Relaxed crystal structures

KErW2O8 (C2/c), relaxed in r2SCAN:
{"group": "C2/c", "cell": {"a": 10.628, "b": 10.295, "c": 7.499, "beta": 130.78}, "sites": [["K", "4e", 0, 0.2011, 0.25], ["Er", "4e", 0, 0.7725, 0.25], ["W", "8f", 0.1974, 0.5002, 0.7351], ["O", "8f", 0.0226, 0.3909, 0.9687], ["O", "8f", 0.1254, 0.0834, 0.6883], ["O", "8f", 0.1917, 0.4244, 0.4448], ["O", "8f", 0.2224, 0.1579, 0.123]]}

RbScW2O8 (P-3m1), relaxed in r2SCAN:
{"group": "P-3m1", "cell": {"a": 5.833, "c": 7.553}, "sites": [["Rb", "1a", 0, 0, 0], ["Sc", "1b", 0, 0, 0.5], ["W", "2d", "1/3", "2/3", 0.2592], ["O", "2d", "1/3", "2/3", 0.0287], ["O", "6i", 0.1653, 0.8347, 0.3343]]}

NaNdW2O8 (I-4), relaxed in r2SCAN:
{"group": "I-4", "cell": {"a": 5.301, "c": 11.437}, "sites": [["Na", "2a", 0, 0, 0], ["Nd", "2c", 0, 0.5, 0.25], ["W", "2b", 0, 0, 0.5], ["W", "2d", 0, 0.5, 0.75], ["O", "8g", 0.1473, 0.2375, 0.4123], ["O", "8g", 0.1557, 0.7393, 0.8335]]}

KNdW2O8 (C2/m), relaxed in r2SCAN:
{"group": "C2/m", "cell": {"a": 10.222, "b": 10.808, "c": 7.508, "beta": 126.14}, "sites": [["K", "4i", 0.1888, 0, 0.5256], ["Nd", "4g", 0, 0.1958, 0], ["W", "4h", 0, 0.3355, 0.5], ["W", "4i", 0.2992, 0, 0.0559], ["O", "4i", 0.0764, 0, 0.8955], ["O", "4i", 0.4846, 0, 0.6582], ["O", "8j", 0.0456, 0.236, 0.3552], ["O", "8j", 0.1695, 0.3729, 0.0659], ["O", "8j", 0.2186, 0.3743, 0.7362]]}

NaDyW2O8 (I-4), relaxed in r2SCAN:
{"group": "I-4", "cell": {"a": 5.193, "c": 11.192}, "sites": [["Na", "2a", 0, 0, 0], ["Dy", "2c", 0, 0.5, 0.25], ["W", "2b", 0, 0, 0.5], ["W", "2d", 0, 0.5, 0.75], ["O", "8g", 0.1496, 0.2428, 0.4099], ["O", "8g", 0.1645, 0.7436, 0.8336]]}

LiPrW2O8 (P-1), relaxed in r2SCAN:
{"group": "P-1", "cell": {"a": 7.098, "b": 7.372, "c": 7.529, "alpha": 114.22, "beta": 115.5, "gamma": 90.97}, "sites": [["Li", "2i", 0.2573, 0.1719, 0.0059], ["Pr", "2i", 0.1817, 0.7875, 0.4582], ["W", "2i", 0.2561, 0.7941, 0.0258], ["W", "2i", 0.3561, 0.4006, 0.7156], ["O", "2i", 0.039, 0.8043, 0.0897], ["O", "2i", 0.139, 0.493, 0.8049], ["O", "2i", 0.1807, 0.1469, 0.5684], ["O", "2i", 0.1801, 0.8651, 0.8085], ["O", "2i", 0.2925, 0.4899, 0.5183], ["O", "2i", 0.3856, 0.6706, 0.2569], ["O", "2i", 0.4434, 0.0336, 0.2465], ["O", "2i", 0.4846, 0.3276, 0.012]]}

RbLuW2O8 (P-3m1), relaxed in r2SCAN:
{"group": "P-3m1", "cell": {"a": 5.954, "c": 7.671}, "sites": [["Rb", "1a", 0, 0, 0], ["Lu", "1b", 0, 0, 0.5], ["W", "2d", "1/3", "2/3", 0.2498], ["O", "2d", "1/3", "2/3", 0.0229], ["O", "6i", 0.1688, 0.8312, 0.3249]]}

CsScW2O8 (P-3m1), relaxed in r2SCAN:
{"group": "P-3m1", "cell": {"a": 5.858, "c": 8.106}, "sites": [["Cs", "1a", 0, 0, 0], ["Sc", "1b", 0, 0, 0.5], ["W", "2d", "1/3", "2/3", 0.2784], ["O", "2d", "1/3", "2/3", 0.0637], ["O", "6i", 0.1657, 0.8343, 0.3473]]}

LiScW2O8 (C2/c), relaxed in r2SCAN:
{"group": "C2/c", "cell": {"a": 9.527, "b": 11.588, "c": 4.928, "beta": 90.9}, "sites": [["Li", "4e", 0, 0.1503, 0.25], ["Sc", "4e", 0, 0.6636, 0.25], ["W", "8f", 0.2423, 0.0903, 0.7462], ["O", "8f", 0.127, 0.3191, 0.0966], ["O", "8f", 0.1205, 0.1907, 0.603], ["O", "8f", 0.1432, 0.4438, 0.5655], ["O", "8f", 0.1434, 0.049, 0.0559]]}

LiHoW2O8 (C2/c), relaxed in r2SCAN:
{"group": "C2/c", "cell": {"a": 9.792, "b": 11.305, "c": 5.041, "beta": 93.38}, "sites": [["Li", "4e", 0, 0.1631, 0.25], ["Ho", "4e", 0, 0.6349, 0.25], ["W", "8f", 0.234, 0.0926, 0.7725], ["O", "8f", 0.1347, 0.3087, 0.0988], ["O", "8f", 0.1186, 0.1926, 0.6072], ["O", "8f", 0.1413, 0.4596, 0.4947], ["O", "8f", 0.1423, 0.0529, 0.0753]]}

RbLaW2O8 (C2/m), relaxed in r2SCAN:
{"group": "C2/m", "cell": {"a": 10.392, "b": 10.934, "c": 7.681, "beta": 125.99}, "sites": [["Rb", "4i", 0.1852, 0, 0.5324], ["La", "4g", 0, 0.1975, 0], ["W", "4h", 0, 0.3371, 0.5], ["W", "4i", 0.3022, 0, 0.0674], ["O", "4i", 0.0834, 0, 0.9083], ["O", "4i", 0.4858, 0, 0.6545], ["O", "8j", 0.0441, 0.239, 0.357], ["O", "8j", 0.1666, 0.3743, 0.0518], ["O", "8j", 0.2155, 0.3743, 0.731]]}

CsNdW2O8 (C2/c), relaxed in r2SCAN:
{"group": "C2/c", "cell": {"a": 10.859, "b": 10.807, "c": 7.694, "beta": 130.25}, "sites": [["Cs", "4e", 0, 0.1959, 0.25], ["Nd", "4e", 0, 0.773, 0.25], ["W", "8f", 0.1903, 0.497, 0.7273], ["O", "8f", 0.0244, 0.3955, 0.9739], ["O", "8f", 0.1361, 0.0745, 0.7005], ["O", "8f", 0.1839, 0.4345, 0.4312], ["O", "8f", 0.2326, 0.1561, 0.1391]]}

CsTbW2O8 (C2/c), relaxed in r2SCAN:
{"group": "C2/c", "cell": {"a": 10.763, "b": 10.603, "c": 7.599, "beta": 130.28}, "sites": [["Cs", "4e", 0, 0.196, 0.25], ["Tb", "4e", 0, 0.7731, 0.25], ["W", "8f", 0.1927, 0.4969, 0.7263], ["O", "8f", 0.0221, 0.393, 0.9679], ["O", "8f", 0.1347, 0.0802, 0.7031], ["O", "8f", 0.185, 0.4335, 0.4325], ["O", "8f", 0.2243, 0.1561, 0.1306]]}
